Relaxed structures: OsO2Cl2

In OsO2Cl2, a fraction x of the Cl atoms was replaced by Br. Every composition used one cell of 15 atoms with 6 of these sites, and the atoms and the lattice relaxed.

OsO2Cl2 (Fmmm), relaxed in r2SCAN+D3(BJ) (VASP):
{"group": "Fmmm", "cell": {"a": 5.238, "b": 5.24, "c": 13.846}, "sites": [["Cl", "8i", 0, 0, 0.168], ["O", "8e", 0.25, 0.25, 0], ["Os", "4a", 0, 0, 0]]}

OsO2Cl2 (started in Fmmm), relaxed in rev-vdW-DF2 (VASP) (doubtful: it relaxed to a cell whose proportions differ from the given one's by over 8%):
{"group": "I4/mmm", "cell": {"a": 3.728, "c": 13.767}, "sites": [["Cl", "4e", 0, 0, 0.17], ["O", "4c", 0, 0.5, 0], ["Os", "2a", 0, 0, 0]]}

Os3O6BrCl5 (Fmm2), relaxed in rev-vdW-DF2 (VASP) (doubtful: it relaxed to a cell whose proportions differ from the given one's by over 8%):
{"group": "Fmm2", "cell": {"a": 5.273, "b": 15.814, "c": 13.979}, "sites": [["Br", "4a", 0, 0, 0.8219], ["Cl", "4a", 0, 0, 0.1693], ["Cl", "8c", 0, 0.1658, 0.3329], ["Cl", "8c", 0, 0.1689, 0.6682], ["O", "8b", 0.25, 0.25, 0.5], ["O", "16e", 0.2498, 0.0834, 0.5011], ["Os", "4a", 0, 0, 0.0013], ["Os", "8c", 0, 0.1667, 0.5006]]}

OsO2BrCl (Fmm2), relaxed in rev-vdW-DF2 (VASP) (doubtful: it relaxed to a cell whose proportions differ from the given one's by over 8%):
{"group": "Fmm2", "cell": {"a": 5.274, "b": 15.821, "c": 14.375}, "sites": [["Br", "4a", 0, 0, 0.8416], ["Br", "8c", 0, 0.17, 0.9932], ["Cl", "4a", 0, 0, 0.5029], ["Cl", "8c", 0, 0.165, 0.3313], ["O", "8b", 0.25, 0.25, 0.1682], ["O", "16e", 0.2499, 0.0833, 0.1669], ["Os", "4a", 0, 0, 0.6668], ["Os", "8c", 0, 0.1666, 0.1678]]}

OsO2Br2 (Fmmm), relaxed in r2SCAN+D3(BJ) (VASP):
{"group": "Fmmm", "cell": {"a": 5.245, "b": 5.247, "c": 15.026}, "sites": [["Br", "8i", 0, 0, 0.1663], ["O", "8e", 0.25, 0.25, 0], ["Os", "4a", 0, 0, 0]]}

OsO2Br2 (started in Fmmm), relaxed in rev-vdW-DF2 (VASP) (doubtful: it relaxed to a cell whose proportions differ from the given one's by over 8%):
{"group": "I4/mmm", "cell": {"a": 3.731, "c": 14.996}, "sites": [["Br", "4e", 0, 0, 0.168], ["O", "4c", 0, 0.5, 0], ["Os", "2a", 0, 0, 0]]}
